Relaxed point defects in Y4Al4O11 (P1)

Each is one defect in a periodic cell, named by the atoms that it adds and removes. Nearby atoms may have rearranged, and its site needn't be the most stable one. Unless it was free, the lattice is the bulk crystal's, which may come from another functional.

Ag in place of one Al atom (AgAl15O44Y16, charge -4), loosely relaxed in r2SCAN:
76
Lattice="10.3658 -0.0082 0.0011 5.1541 -5.3199 -7.3733 -5.1737 5.3062 -7.3775" pbc="T T T"
Al 2.591 0.244 -12.886
Al 7.794 0.152 -12.875
O 6.21 -0.863 -12.581
O 1.06 -0.838 -12.523
O 4.562 -2.484 -11.094
Y 2.428 -2.079 -11.078
O 3.074 0.213 -11.06
Y 5.347 0.508 -11.053
O 10.019 -2.606 -11.027
O 8.162 0.028 -11.048
Y -0.015 0.627 -10.993
Y 7.699 -2.416 -10.809
O 11.994 -3.515 -9.525
O 6.28 -0.94 -9.51
O 1.1 -0.81 -9.548
Ag 0.887 3.136 -9.47
Al 5.164 -2.512 -9.287
Al 10.436 -2.453 -9.183
Al 7.811 0.106 -9.208
Al 2.626 0.297 -9.228
Al 5.278 2.894 -9.159
O 9.569 -4.071 -8.868
O 4.081 -4.022 -8.873
O 8.936 -1.372 -8.85
O 3.669 -1.304 -8.902
O -1.154 1.202 -8.914
O 4.193 1.341 -8.907
O -1.631 4.102 -8.891
O 3.816 3.995 -8.816
Y -2.32 2.578 -7.494
O 12.499 -5.048 -7.352
Y 2.726 -2.776 -7.398
Y 7.813 -2.684 -7.374
O 5.574 -2.359 -7.405
O 10.931 -2.249 -7.368
Y 5.13 -0.065 -7.396
Y -0.002 0.051 -7.421
O 7.337 0.275 -7.377
O 2.199 0.426 -7.387
Y -0.062 5.122 -7.367
Y 5.219 5.251 -7.374
O 7.363 -4.895 -7.306
Y 2.605 2.69 -7.306
O 5.777 3.001 -7.344
O 0.367 2.916 -7.205
O 3.698 -1.262 -5.96
O 4.1 -4.016 -5.913
O 8.978 -1.276 -5.87
O 4.138 1.364 -5.901
O 3.759 3.996 -5.885
O 9.316 -3.914 -5.797
O -1.084 1.32 -5.839
O -1.558 4.013 -5.845
Al 5.155 -2.422 -5.567
Al 10.5 -2.397 -5.565
Al 7.794 0.231 -5.533
Al 2.638 0.263 -5.534
Al -0.009 2.899 -5.451
Al 5.224 2.87 -5.514
O 6.297 -0.909 -5.252
O 6.657 -3.54 -5.203
O 11.956 -3.532 -5.182
O 1.182 -0.86 -5.183
O 6.724 1.741 -5.167
O 1.509 1.773 -5.171
O 4.584 -2.533 -3.866
Y 7.965 -2.262 -3.937
O 10.122 -2.506 -3.668
O 8.198 0.027 -3.685
O 3.071 0.258 -3.687
Y 0.061 0.53 -3.701
Y 5.338 0.451 -3.597
Y 2.527 -2.048 -3.549
O 1.087 -0.751 -2.127
Al 7.814 0.127 -1.832
Al 2.643 0.397 -1.79

Ag in place of one Al atom (AgAl15O44Y16, charge -3, atomic moments summing to 0.8 μB), loosely relaxed in r2SCAN:
76
Lattice="10.3658 -0.0082 0.0011 5.1541 -5.3199 -7.3733 -5.1737 5.3062 -7.3775" pbc="T T T"
Al 2.591 0.243 -12.888
Al 7.801 0.167 -12.884
O 6.246 -0.885 -12.549
O 1.068 -0.837 -12.523
O 4.629 -2.52 -11.064
Y 2.461 -2.085 -11.063
O 3.071 0.205 -11.057
Y 5.336 0.508 -11.06
O 9.995 -2.591 -11.032
O 8.175 0.046 -11.049
Y 0.007 0.634 -10.982
Y 7.72 -2.328 -10.9
O 11.943 -3.541 -9.528
O 6.277 -0.927 -9.523
O 1.102 -0.827 -9.543
Ag 0.857 3.198 -9.471
Al 5.173 -2.481 -9.251
Al 10.413 -2.446 -9.189
Al 7.804 0.124 -9.202
Al 2.626 0.294 -9.226
Al 5.281 2.884 -9.159
O 4.094 -4.008 -8.879
O 9.426 -4.015 -8.863
O 8.913 -1.37 -8.865
O 3.667 -1.311 -8.903
O -1.147 1.203 -8.905
O 4.189 1.342 -8.909
O -1.622 4.083 -8.88
O 3.816 3.997 -8.827
Y -2.313 2.571 -7.472
O 12.498 -5.046 -7.355
Y 2.709 -2.768 -7.389
Y 7.839 -2.682 -7.373
O 5.602 -2.342 -7.404
O 10.902 -2.264 -7.374
Y 0.005 0.049 -7.42
Y 5.134 -0.05 -7.387
O 7.338 0.284 -7.368
O 2.205 0.425 -7.385
Y -0.074 5.136 -7.377
Y 5.207 5.243 -7.372
O 7.351 -4.887 -7.33
Y 2.604 2.69 -7.329
O 5.775 2.994 -7.343
O 0.376 2.928 -7.196
O 3.697 -1.271 -5.961
O 4.107 -4.012 -5.924
O 8.944 -1.302 -5.863
O 4.153 1.352 -5.872
O 3.75 3.986 -5.872
O 9.322 -3.934 -5.81
O -1.068 1.308 -5.824
O -1.54 4.01 -5.825
Al 5.165 -2.42 -5.57
Al 10.489 -2.407 -5.565
Al 7.795 0.229 -5.524
Al 2.639 0.253 -5.534
Al 5.238 2.877 -5.518
Al 0.005 2.892 -5.447
O 6.684 -3.522 -5.213
O 11.954 -3.534 -5.192
O 1.164 -0.861 -5.2
O 6.29 -0.893 -5.241
O 1.527 1.769 -5.16
O 6.735 1.754 -5.152
O 4.595 -2.543 -3.869
Y 7.957 -2.259 -3.893
O 10.119 -2.508 -3.675
O 8.217 0.035 -3.68
O 3.064 0.223 -3.683
Y 0.073 0.505 -3.7
Y 2.54 -2.082 -3.568
Y 5.318 0.466 -3.639
O 1.091 -0.78 -2.136
Al 7.81 0.132 -1.836
Al 2.621 0.325 -1.81

Ag in place of one Al atom (AgAl15O44Y16, charge -1, atomic moments summing to 0.5 μB), loosely relaxed in r2SCAN:
76
Lattice="10.3658 -0.0082 0.0011 5.1541 -5.3199 -7.3733 -5.1737 5.3062 -7.3775" pbc="T T T"
Al 2.58 0.242 -12.874
Al 7.802 0.193 -12.909
O 6.28 -0.896 -12.527
O 1.072 -0.842 -12.534
Y 2.499 -2.117 -11.068
O 8.19 0.08 -11.066
Y 5.31 0.506 -11.06
O 4.72 -2.558 -11.024
O 9.979 -2.551 -11.049
Y 7.758 -2.202 -11.022
O 3.026 0.22 -11.016
Y 0.005 0.605 -10.999
O 11.903 -3.568 -9.543
O 6.277 -0.895 -9.531
O 1.106 -0.826 -9.527
Ag 0.707 3.407 -9.496
Al 5.197 -2.451 -9.213
Al 10.389 -2.448 -9.201
Al 7.808 0.148 -9.202
Al 2.679 0.176 -9.179
Al 5.275 2.874 -9.159
O 4.118 -3.997 -8.881
O 9.317 -3.974 -8.876
O 8.852 -1.404 -8.911
O 3.684 -1.335 -8.891
O -1.091 1.188 -8.913
O 4.129 1.355 -8.909
O -1.581 4.07 -8.856
O 3.808 3.997 -8.846
O 12.488 -5.056 -7.374
Y 2.689 -2.773 -7.381
Y 7.855 -2.689 -7.358
O 5.64 -2.322 -7.397
O 10.856 -2.293 -7.382
Y -0.023 0.01 -7.388
Y 5.182 -0.019 -7.368
O 7.386 0.29 -7.359
O 2.165 0.462 -7.413
Y -2.289 2.565 -7.447
Y 2.593 2.722 -7.357
O 5.769 2.977 -7.351
Y 5.221 5.241 -7.38
O 7.363 -4.896 -7.337
Y -0.095 5.174 -7.34
O 0.387 2.941 -7.186
O 3.688 -1.274 -5.979
O 4.109 -4.016 -5.949
O 4.162 1.341 -5.851
O 3.726 3.97 -5.858
O 9.316 -3.952 -5.79
O 8.909 -1.338 -5.842
O -1.047 1.296 -5.789
O -1.52 4.005 -5.768
Al 5.17 -2.418 -5.58
Al 10.474 -2.42 -5.558
Al 2.637 0.247 -5.542
Al 7.802 0.223 -5.509
Al 5.252 2.887 -5.539
Al 0.03 2.876 -5.435
O 6.698 -3.511 -5.204
O 11.946 -3.535 -5.215
O 1.137 -0.855 -5.225
O 6.278 -0.873 -5.241
O 6.746 1.762 -5.155
O 1.555 1.771 -5.122
O 4.604 -2.589 -3.88
Y 7.951 -2.254 -3.849
O 10.118 -2.51 -3.672
O 8.238 0.035 -3.671
O 3.066 0.153 -3.69
Y 0.098 0.48 -3.677
Y 5.284 0.513 -3.718
Y 2.545 -2.123 -3.596
O 1.11 -0.819 -2.133
Al 7.829 0.156 -1.841
Al 2.631 0.265 -1.827

Ca in place of one Y atom (Al16CaO44Y15, charge -1), relaxed in r2SCAN:
76
Lattice="10.3658 -0.0082 0.0011 5.1541 -5.3199 -7.3733 -5.1737 5.3062 -7.3775" pbc="T T T"
Al 2.629 0.262 -12.896
Al 7.822 0.253 -12.898
O 1.115 -0.857 -12.583
O 6.301 -0.847 -12.576
O 4.777 -2.508 -11.062
O 9.953 -2.526 -11.064
O 3.039 0.143 -11.054
O 8.242 0.151 -11.054
Y 5.274 0.545 -11.07
Y 0.124 0.553 -11.072
Y 2.544 -2.14 -11.034
Y 7.73 -2.127 -11.032
O 1.112 -0.844 -9.538
O 6.299 -0.836 -9.542
Al 5.217 -2.402 -9.223
Al 10.403 -2.415 -9.219
Al 2.628 0.264 -9.219
Al 7.823 0.256 -9.219
Al 0.076 2.909 -9.227
Al 5.234 2.921 -9.224
O 4.122 -3.939 -8.893
O 9.303 -3.942 -8.882
O 3.701 -1.291 -8.897
O 8.882 -1.303 -8.895
O -1.043 1.371 -8.893
O 4.147 1.372 -8.903
O -1.458 4.013 -8.894
O 3.755 4.038 -8.866
Y 5.165 -5.312 -7.37
O 7.382 -4.934 -7.381
O 12.554 -4.934 -7.373
Y 2.69 -2.672 -7.364
O 5.648 -2.29 -7.39
O 10.839 -2.291 -7.374
Y -0.005 -0.004 -7.387
Y 5.181 -0.016 -7.373
O 2.211 0.382 -7.375
O 7.392 0.383 -7.384
Y -2.472 2.645 -7.367
Y 2.706 2.645 -7.382
O 0.487 3.022 -7.365
O 5.677 3.023 -7.379
Y 7.868 -2.666 -7.342
O 4.139 -3.944 -5.857
O 3.713 -1.284 -5.864
O 8.923 -1.262 -5.874
O -1.017 1.37 -5.855
O 4.159 1.368 -5.867
O -1.445 4.037 -5.861
O 3.733 4.026 -5.86
O 9.33 -3.944 -5.841
Al 5.234 -2.386 -5.522
Al 10.405 -2.384 -5.518
Al 7.825 0.244 -5.514
Al 2.651 0.266 -5.522
Al 0.057 2.924 -5.525
Al 5.235 2.915 -5.53
O 6.284 -0.818 -5.264
O 6.709 -3.521 -5.233
O 11.93 -3.5 -5.203
O 1.138 -0.828 -5.211
O 1.574 1.82 -5.185
O 6.752 1.82 -5.202
O 4.778 -2.489 -3.689
O 10.06 -2.492 -3.68
Ca 7.766 -2.158 -3.667
Y 2.541 -2.116 -3.661
O 3.076 0.164 -3.678
O 8.219 0.214 -3.673
Y 0.088 0.526 -3.696
Y 5.325 0.514 -3.694
O 1.141 -0.816 -2.156
O 6.289 -0.807 -2.112
Al 7.838 0.225 -1.843
Al 2.66 0.26 -1.84
Y 5.191 -0.009 -0.009

Ca in place of one Y atom (Al16CaO44Y15, charge +1), loosely relaxed in r2SCAN:
76
Lattice="10.3658 -0.0082 0.0011 5.1541 -5.3199 -7.3733 -5.1737 5.3062 -7.3775" pbc="T T T"
Al 7.798 0.248 -12.906
Al 2.626 0.271 -12.878
O 1.146 -0.879 -12.599
O 6.303 -0.861 -12.608
Y 0.009 0.447 -11.157
O 4.808 -2.501 -11.057
O 9.972 -2.489 -11.056
Y 2.57 -2.177 -11.056
O 8.185 0.158 -11.054
Y 5.278 0.522 -11.074
Y 7.718 -2.146 -11.017
O 3.026 0.168 -11.006
O 1.133 -0.764 -9.541
O 6.307 -0.841 -9.51
Al 5.249 -2.437 -9.205
Al 10.415 -2.403 -9.216
Al 2.747 0.088 -9.166
Al 7.843 0.247 -9.209
Al 5.188 2.939 -9.227
Al -0.117 3.044 -9.217
O -0.931 1.377 -8.957
O 4.121 -3.958 -8.895
O 9.308 -3.938 -8.892
O 3.745 -1.35 -8.862
O 8.904 -1.283 -8.898
O 4.054 1.401 -8.929
O -1.542 4.046 -8.876
O 3.719 4.019 -8.881
Y 5.181 -5.291 -7.385
Y 10.334 -5.288 -7.354
O 12.55 -4.967 -7.384
O 7.381 -4.915 -7.369
O 5.663 -2.314 -7.369
O 10.843 -2.295 -7.38
Y 5.227 -0.021 -7.354
Y 10.346 -0.017 -7.361
O 2.186 0.449 -7.437
O 7.441 0.405 -7.387
O 0.517 3.005 -7.444
O 5.633 3.013 -7.385
Y 2.7 -2.713 -7.344
Y 7.881 -2.663 -7.344
Y -2.524 2.674 -7.314
Y 2.757 2.702 -7.279
O 3.71 -1.287 -5.859
O 4.162 1.368 -5.856
O -1.425 4.046 -5.857
O 4.133 -3.958 -5.838
O 9.322 -3.934 -5.82
O 8.921 -1.264 -5.848
O -1.017 1.388 -5.849
O 3.76 4.046 -5.814
Al 5.244 -2.392 -5.51
Al 10.417 -2.387 -5.526
Al 2.651 0.267 -5.531
Al 7.832 0.256 -5.514
Al 0.065 2.92 -5.542
Al 5.245 2.915 -5.519
O 6.284 -0.809 -5.274
O 6.695 -3.54 -5.19
O 11.929 -3.505 -5.228
O 1.138 -0.819 -5.238
O 1.587 1.83 -5.212
O 6.749 1.819 -5.218
Ca 7.834 -2.12 -3.762
O 4.831 -2.537 -3.651
O 10.105 -2.496 -3.68
Y 2.514 -2.104 -3.681
O 3.062 0.169 -3.678
O 8.205 0.235 -3.675
Y 0.083 0.531 -3.704
Y 5.311 0.527 -3.701
O 6.283 -0.895 -2.155
O 1.114 -0.817 -2.15
Al 7.831 0.201 -1.849
Al 2.625 0.297 -1.844

Ca in place of one Y atom (Al16CaO44Y15, atomic moments summing to 0.4 μB), relaxed in r2SCAN:
76
Lattice="10.3658 -0.0082 0.0011 5.1541 -5.3199 -7.3733 -5.1737 5.3062 -7.3775" pbc="T T T"
Al 7.815 0.248 -12.9
Al 2.627 0.266 -12.886
O 1.125 -0.863 -12.588
O 6.303 -0.854 -12.591
O 4.792 -2.505 -11.061
O 9.962 -2.508 -11.062
Y 2.556 -2.161 -11.05
O 8.227 0.15 -11.056
Y 0.079 0.516 -11.105
Y 5.28 0.533 -11.072
Y 7.725 -2.138 -11.025
O 3.033 0.153 -11.029
O 1.124 -0.805 -9.538
O 6.306 -0.839 -9.529
Al 5.234 -2.419 -9.216
Al 10.409 -2.407 -9.218
Al 2.699 0.16 -9.189
Al 7.835 0.257 -9.218
Al 5.216 2.924 -9.225
Al -0.029 2.989 -9.224
O 4.123 -3.949 -8.894
O 9.304 -3.939 -8.887
O 3.722 -1.321 -8.88
O 8.895 -1.291 -8.894
O -0.985 1.376 -8.923
O 4.107 1.377 -8.911
O -1.497 4.029 -8.887
O 3.737 4.025 -8.875
Y 5.173 -5.304 -7.378
Y 10.34 -5.304 -7.366
O 12.555 -4.951 -7.377
O 7.381 -4.923 -7.375
Y 2.694 -2.694 -7.353
O 5.655 -2.3 -7.38
O 10.839 -2.297 -7.374
Y 5.212 -0.015 -7.365
Y 10.345 -0.022 -7.368
O 2.191 0.418 -7.411
O 7.423 0.389 -7.385
O 0.501 3.018 -7.405
O 5.659 3.017 -7.382
Y 7.874 -2.663 -7.343
Y -2.496 2.653 -7.344
Y 2.731 2.673 -7.336
O 3.71 -1.283 -5.867
O 8.921 -1.266 -5.857
O -1.017 1.378 -5.85
O 4.158 1.368 -5.866
O -1.437 4.04 -5.858
O 4.139 -3.952 -5.847
O 9.325 -3.94 -5.828
O 3.743 4.03 -5.844
Al 5.236 -2.386 -5.519
Al 10.409 -2.389 -5.518
Al 7.828 0.247 -5.512
Al 2.649 0.266 -5.53
Al 0.062 2.922 -5.536
Al 5.24 2.916 -5.527
O 6.282 -0.813 -5.269
O 6.701 -3.528 -5.209
O 11.931 -3.504 -5.213
O 1.135 -0.824 -5.226
O 1.58 1.826 -5.203
O 6.75 1.819 -5.213
O 4.795 -2.503 -3.672
O 10.079 -2.495 -3.678
Y 2.523 -2.107 -3.671
Ca 7.793 -2.145 -3.701
O 3.067 0.169 -3.68
O 8.212 0.222 -3.673
Y 0.086 0.529 -3.7
Y 5.316 0.524 -3.699
O 1.127 -0.817 -2.153
O 6.28 -0.839 -2.131
Al 7.834 0.214 -1.846
Al 2.642 0.278 -1.842

Ni in place of one Al atom (Al15NiO44Y16, charge -1, atomic moments summing to 1.8 μB), relaxed in r2SCAN:
76
Lattice="10.3658 -0.0082 0.0011 5.1541 -5.3199 -7.3733 -5.1737 5.3062 -7.3775" pbc="T T T"
Al 2.641 0.267 -12.897
Al 7.8 0.256 -12.899
O 1.112 -0.834 -12.577
O 6.304 -0.854 -12.544
O 4.755 -2.512 -11.05
O 9.974 -2.508 -11.063
O 8.217 0.144 -11.056
Y 0.069 0.56 -11.071
Y 5.29 0.551 -11.079
Y 2.531 -2.116 -11.047
Y 7.742 -2.14 -11.028
O 3.052 0.163 -11.045
O 1.111 -0.812 -9.535
O 6.288 -0.842 -9.539
Ni 0.303 2.736 -9.254
Al 5.213 -2.401 -9.214
Al 10.409 -2.41 -9.213
Al 2.654 0.239 -9.207
Al 7.815 0.202 -9.207
Al 5.231 2.916 -9.222
O 4.131 -3.935 -8.868
O 9.314 -3.945 -8.898
O 3.697 -1.294 -8.882
O 8.867 -1.341 -8.907
O -1.086 1.278 -8.892
O 4.138 1.368 -8.892
O 3.716 4.017 -8.879
O -1.58 4.067 -8.876
Y -0.016 5.203 -7.459
O 7.34 -4.88 -7.361
O 12.532 -4.918 -7.363
O 5.67 -2.272 -7.381
O 10.834 -2.264 -7.374
Y -0.005 0.013 -7.391
Y 5.175 0 -7.372
O 2.207 0.39 -7.376
O 7.373 0.356 -7.373
Y -2.413 2.63 -7.409
O 5.693 3.013 -7.376
Y 5.196 5.28 -7.375
Y 2.674 -2.662 -7.342
Y 7.894 -2.669 -7.344
Y 2.698 2.651 -7.348
O 0.529 3.011 -7.277
O 4.146 -3.955 -5.878
O 9.355 -3.962 -5.866
O 3.73 -1.263 -5.882
O 8.907 -1.276 -5.852
O -1.019 1.366 -5.853
O 4.16 1.369 -5.852
O -1.46 4.031 -5.858
O 3.737 4.028 -5.857
Al 5.229 -2.389 -5.554
Al 10.415 -2.389 -5.517
Al 2.643 0.255 -5.516
Al 7.83 0.269 -5.521
Al 0.056 2.929 -5.496
Al 5.252 2.915 -5.531
O 6.76 -3.478 -5.192
O 11.935 -3.48 -5.161
O 1.136 -0.841 -5.207
O 6.319 -0.832 -5.205
O 1.573 1.807 -5.155
O 6.753 1.812 -5.183
O 4.783 -2.515 -3.776
O 9.938 -2.494 -3.685
O 3.05 0.17 -3.678
O 8.268 0.189 -3.677
Y 0.123 0.535 -3.705
Y 5.282 0.521 -3.676
Y 2.631 -2.115 -3.59
Y 7.71 -2.08 -3.646
O 1.076 -0.798 -2.152
O 6.355 -0.733 -2.169
Al 2.614 0.283 -1.83
Al 7.853 0.284 -1.829

Ni in place of one Al atom (Al15NiO44Y16, charge +1, atomic moments summing to 1.7 μB), loosely relaxed in r2SCAN:
76
Lattice="10.3658 -0.0082 0.0011 5.1541 -5.3199 -7.3733 -5.1737 5.3062 -7.3775" pbc="T T T"
Al 7.795 0.249 -12.907
Al 2.638 0.283 -12.889
O 6.301 -0.853 -12.574
O 1.115 -0.828 -12.587
Y 2.576 -2.112 -11.112
O 8.193 0.151 -11.059
Y 0.018 0.544 -11.099
Y 5.279 0.538 -11.088
O 4.789 -2.509 -11.048
O 10.008 -2.514 -11.038
Y 7.728 -2.136 -11.032
O 3.012 0.198 -11.011
O 1.109 -0.808 -9.547
O 6.277 -0.841 -9.528
Ni 0.188 2.852 -9.256
Al 5.215 -2.414 -9.207
Al 10.321 -2.332 -9.209
Al 2.703 0.124 -9.17
Al 7.802 0.222 -9.208
Al 5.226 2.899 -9.216
O 4.104 -3.943 -8.874
O 9.364 -3.938 -8.927
O 3.7 -1.344 -8.878
O 8.835 -1.321 -8.901
O -1.058 1.285 -8.921
O 4.068 1.371 -8.898
O 3.72 3.979 -8.872
O -1.547 4.066 -8.878
O 7.378 -4.887 -7.36
O 12.525 -4.907 -7.395
O 5.662 -2.281 -7.376
O 10.847 -2.276 -7.412
Y -0.029 0.023 -7.364
Y 5.208 0.015 -7.372
O 2.179 0.407 -7.41
O 7.398 0.375 -7.368
Y -2.422 2.644 -7.401
O 5.682 2.993 -7.37
Y -0.02 5.225 -7.428
Y -5.133 5.29 -7.368
Y 2.702 -2.663 -7.29
Y 7.876 -2.665 -7.328
Y 2.72 2.654 -7.292
O 0.547 3.009 -7.307
O 4.147 -3.96 -5.867
O 9.353 -3.959 -5.85
O 3.737 -1.257 -5.871
O 8.902 -1.279 -5.828
O -1.022 1.381 -5.845
O 4.156 1.363 -5.836
O -1.465 4.028 -5.816
O 3.745 4.03 -5.838
Al 5.238 -2.386 -5.552
Al 10.419 -2.394 -5.526
Al 2.632 0.25 -5.526
Al 7.832 0.287 -5.514
Al 0.069 2.921 -5.508
Al 5.257 2.916 -5.523
O 6.759 -3.474 -5.192
O 11.938 -3.481 -5.183
O 1.135 -0.848 -5.233
O 6.328 -0.828 -5.213
O 1.579 1.807 -5.17
O 6.748 1.812 -5.179
O 4.8 -2.516 -3.768
O 9.96 -2.494 -3.682
Y 7.747 -2.062 -3.702
O 3.02 0.164 -3.678
O 8.268 0.213 -3.657
Y 0.134 0.522 -3.705
Y 5.224 0.489 -3.708
Y 2.612 -2.131 -3.598
O 6.374 -0.706 -2.201
O 1.088 -0.818 -2.135
Al 7.922 0.184 -1.801
Al 2.627 0.277 -1.829

Ni in place of one Al atom (Al15NiO44Y16, charge -3), loosely relaxed in r2SCAN:
76
Lattice="10.3658 -0.0082 0.0011 5.1541 -5.3199 -7.3733 -5.1737 5.3062 -7.3775" pbc="T T T"
Al 2.652 0.27 -12.909
Al 7.791 0.279 -12.903
O 1.119 -0.831 -12.574
O 6.302 -0.852 -12.543
O 4.759 -2.522 -11.067
O 9.957 -2.523 -11.07
O 3.079 0.148 -11.067
O 8.195 0.167 -11.057
Y 0.072 0.589 -11.051
Y 5.298 0.59 -11.08
Y 2.528 -2.107 -11.024
Y 7.742 -2.118 -11.047
O 1.121 -0.895 -9.558
O 6.283 -0.842 -9.558
Al 5.215 -2.398 -9.226
Al 10.407 -2.418 -9.22
Al 7.8 0.198 -9.2
Al 2.578 0.344 -9.238
Ni 0.89 2.141 -9.159
Al 5.233 2.933 -9.236
O 4.142 -3.924 -8.869
O 9.303 -3.937 -8.9
O 3.708 -1.296 -8.908
O 8.854 -1.344 -8.932
O -1.15 1.295 -8.901
O 4.184 1.366 -8.898
O -1.639 4.09 -8.869
O 3.727 4.045 -8.845
Y -0.007 5.123 -7.547
O 7.319 -4.856 -7.365
O 12.529 -4.877 -7.356
Y 2.656 -2.613 -7.356
O 5.679 -2.271 -7.391
O 10.824 -2.238 -7.378
Y 5.126 -0.019 -7.384
Y 0.071 0.076 -7.449
O 7.33 0.354 -7.378
Y -2.385 2.615 -7.438
O 5.701 3.027 -7.372
Y 5.184 5.28 -7.368
Y 7.912 -2.662 -7.327
O 2.31 0.281 -7.317
Y 2.711 2.613 -7.345
O 0.521 2.993 -7.273
O 9.372 -3.971 -5.896
O 4.138 -3.942 -5.89
O 3.754 -1.279 -5.86
O 8.914 -1.259 -5.875
O -1.014 1.356 -5.868
O -1.464 4.024 -5.873
O 4.181 1.366 -5.838
O 3.74 4.045 -5.842
Al 5.243 -2.394 -5.554
Al 10.403 -2.368 -5.512
Al 2.66 0.23 -5.489
Al 7.834 0.254 -5.53
Al 0.061 2.929 -5.507
Al 5.266 2.919 -5.527
O 6.779 -3.475 -5.218
O 1.143 -0.846 -5.188
O 6.322 -0.823 -5.213
O 1.584 1.796 -5.158
O 6.768 1.819 -5.179
O 11.934 -3.457 -5.145
O 4.832 -2.491 -3.79
O 9.884 -2.48 -3.688
O 3.064 0.16 -3.672
O 8.269 0.199 -3.677
Y 0.108 0.524 -3.727
Y 5.303 0.512 -3.671
Y 7.595 -2.097 -3.565
Y 2.727 -2.151 -3.52
O 1.045 -0.765 -2.158
O 6.352 -0.663 -2.147
Al 2.588 0.298 -1.832
Al 7.853 0.312 -1.826

Ni in place of one Al atom (Al15NiO44Y16, charge -2, atomic moments summing to 1 μB), loosely relaxed in r2SCAN:
76
Lattice="10.3658 -0.0082 0.0011 5.1541 -5.3199 -7.3733 -5.1737 5.3062 -7.3775" pbc="T T T"
Al 2.662 0.27 -12.911
Al 7.785 0.27 -12.905
O 6.302 -0.863 -12.564
O 1.128 -0.837 -12.59
O 4.764 -2.521 -11.062
O 9.96 -2.484 -11.069
O 3.069 0.148 -11.064
O 8.181 0.157 -11.054
Y 0.045 0.5 -11.087
Y 5.292 0.577 -11.096
Y 2.546 -2.112 -11.032
Y 7.729 -2.13 -11.031
O 1.116 -0.855 -9.553
O 6.27 -0.845 -9.55
Ni 0.653 2.38 -9.251
Al 5.207 -2.401 -9.217
Al 10.411 -2.405 -9.209
Al 7.776 0.196 -9.19
Al 2.597 0.314 -9.235
Al 5.233 2.922 -9.242
O 4.127 -3.921 -8.868
O 9.313 -3.935 -8.902
O 3.693 -1.293 -8.891
O 8.857 -1.33 -8.919
O -1.206 1.313 -8.881
O 4.151 1.37 -8.894
O 3.716 4.041 -8.874
O -1.623 4.081 -8.87
Y -0.011 5.129 -7.531
O 7.328 -4.868 -7.367
O 12.531 -4.886 -7.355
O 5.669 -2.274 -7.378
O 10.831 -2.225 -7.376
Y 5.122 -0.021 -7.375
Y 0.027 0.079 -7.444
O 7.31 0.351 -7.366
Y -2.424 2.627 -7.419
O 5.673 3.025 -7.376
Y 5.187 5.288 -7.382
Y 7.907 -2.668 -7.337
Y 2.662 -2.629 -7.329
O 2.266 0.332 -7.341
Y 2.741 2.631 -7.35
O 0.559 2.946 -7.294
O 4.154 -3.957 -5.86
O 9.379 -3.969 -5.896
O 8.905 -1.258 -5.866
O -1.024 1.363 -5.87
O -1.444 4.023 -5.889
O 3.748 -1.291 -5.826
O 4.167 1.368 -5.834
O 3.742 4.045 -5.847
Al 5.258 -2.409 -5.536
Al 10.415 -2.367 -5.519
Al 2.646 0.234 -5.489
Al 7.824 0.267 -5.533
Al 0.062 2.916 -5.512
Al 5.26 2.92 -5.531
O 6.796 -3.476 -5.219
O 1.135 -0.836 -5.199
O 6.32 -0.833 -5.19
O 6.754 1.822 -5.177
O 11.941 -3.461 -5.147
O 1.578 1.795 -5.145
O 4.892 -2.571 -3.73
O 9.899 -2.482 -3.696
O 3.062 0.158 -3.668
O 8.261 0.211 -3.679
Y 0.112 0.521 -3.717
Y 5.295 0.54 -3.666
Y 7.666 -2.057 -3.62
Y 2.74 -2.154 -3.523
O 1.056 -0.78 -2.156
O 6.342 -0.666 -2.151
Al 2.596 0.295 -1.832
Al 7.843 0.311 -1.823

Ni in place of one Al atom (Al15NiO44Y16, atomic moments summing to 1.2 μB), loosely relaxed in r2SCAN:
76
Lattice="10.3658 -0.0082 0.0011 5.1541 -5.3199 -7.3733 -5.1737 5.3062 -7.3775" pbc="T T T"
Al 2.638 0.271 -12.887
Al 7.795 0.251 -12.901
O 6.303 -0.858 -12.561
O 1.117 -0.833 -12.582
O 9.981 -2.489 -11.06
Y 2.545 -2.131 -11.064
O 8.199 0.148 -11.057
Y 0.024 0.531 -11.098
Y 5.282 0.539 -11.084
O 4.77 -2.51 -11.048
Y 7.738 -2.142 -11.021
O 3.023 0.189 -11.009
O 1.114 -0.762 -9.529
O 6.287 -0.841 -9.53
Ni 0.183 2.834 -9.257
Al 5.232 -2.419 -9.205
Al 10.413 -2.403 -9.211
Al 2.71 0.135 -9.168
Al 7.816 0.204 -9.205
Al 5.214 2.915 -9.224
O 4.137 -3.947 -8.868
O 9.319 -3.948 -8.905
O 3.72 -1.327 -8.864
O 8.871 -1.334 -8.906
O -1.065 1.281 -8.915
O 4.065 1.387 -8.899
O 3.706 4.009 -8.889
O -1.56 4.055 -8.879
O 7.357 -4.893 -7.359
O 12.533 -4.933 -7.367
O 5.683 -2.278 -7.372
O 10.828 -2.269 -7.373
Y 5.2 0.005 -7.364
Y 10.343 -0.003 -7.38
O 2.183 0.421 -7.405
O 7.393 0.366 -7.373
Y -2.428 2.642 -7.398
O 5.675 3.004 -7.379
Y -0.014 5.219 -7.439
Y -5.156 5.294 -7.382
Y 2.674 -2.685 -7.331
Y 7.901 -2.677 -7.347
Y 2.718 2.677 -7.306
O 0.55 3.008 -7.306
O 4.146 -3.961 -5.872
O 9.354 -3.965 -5.852
O 3.729 -1.262 -5.888
O -1.019 1.375 -5.856
O 8.895 -1.282 -5.83
O 4.157 1.37 -5.847
O -1.455 4.032 -5.843
O 3.746 4.035 -5.843
Al 5.234 -2.39 -5.554
Al 10.416 -2.391 -5.517
Al 2.642 0.254 -5.523
Al 7.832 0.282 -5.523
Al 0.061 2.923 -5.505
Al 5.254 2.919 -5.528
O 6.761 -3.478 -5.181
O 11.933 -3.484 -5.169
O 1.136 -0.841 -5.218
O 6.318 -0.824 -5.206
O 1.578 1.81 -5.162
O 6.751 1.817 -5.192
O 4.792 -2.537 -3.771
O 9.948 -2.493 -3.684
Y 7.734 -2.048 -3.683
O 3.043 0.164 -3.678
O 8.27 0.201 -3.682
Y 0.132 0.534 -3.702
Y 5.274 0.534 -3.676
Y 2.619 -2.122 -3.605
O 6.365 -0.75 -2.199
O 1.087 -0.816 -2.149
Al 2.622 0.276 -1.832
Al 7.857 0.277 -1.83
